Relaxed surfaces of Re (Fm-3m)

Miller indices refer to the conventional cell with roughly a = 3.9 Å. A slab's termination, or an adsorbate's site, needn't be the most stable one. Unless it was free, the lattice is the bulk crystal's, which may come from another functional.

A (111) slab (Re7), relaxed in r2SCAN:
7
Lattice="2.753 0 0 -1.3765 2.3841 0 0 0 28.0067" pbc="T T F"
Re 0 0 7.331
Re 0 1.589 9.444
Re 1.376 0.795 11.771
Re 0 0 14.003
Re 0 1.589 16.236
Re 1.376 0.795 18.563
Re 0 0 20.676

A (110) slab (Re11), relaxed in r2SCAN:
11
Lattice="2.753 0 0 0 3.8933 0 0 0 28.2848" pbc="T T F"
Re 0 0 7.461
Re 1.376 1.947 8.565
Re 0 0 9.987
Re 1.376 1.947 11.374
Re 0 0 12.791
Re 1.376 1.947 14.142
Re 0 0 15.494
Re 1.376 1.947 16.91
Re 0 0 18.297
Re 1.376 1.947 19.72
Re 0 0 20.824

A (331) slab (Re36), relaxed in r2SCAN:
36
Lattice="2.753 0 0 0 11.9998 0 0 0 30.5972" pbc="T T F"
Re 0 0.112 7.415
Re 1.376 2.199 8.271
Re 0 8.277 8.376
Re 1.376 10.467 8.937
Re 0 4.35 9.155
Re 0 0.628 9.904
Re 1.376 6.578 9.873
Re 1.376 2.852 10.832
Re 0 8.848 10.789
Re 0 5.075 11.714
Re 1.376 11.025 11.725
Re 1.376 7.265 12.559
Re 0 1.244 12.667
Re 1.376 3.471 13.531
Re 0 9.483 13.522
Re 0 5.684 14.413
Re 1.376 11.69 14.424
Re 0 1.9 15.29
Re 1.376 7.89 15.307
Re 1.376 4.105 16.184
Re 0 10.099 16.173
Re 1.376 0.307 17.075
Re 0 6.319 17.066
Re 1.376 8.546 17.93
Re 0 2.525 18.038
Re 1.376 4.714 18.883
Re 0 10.765 18.872
Re 1.376 0.941 19.808
Re 0 6.938 19.766
Re 0 3.211 20.724
Re 1.376 9.161 20.693
Re 1.376 5.439 21.442
Re 0 11.322 21.66
Re 1.376 1.512 22.221
Re 0 7.59 22.326
Re 1.376 9.677 23.183
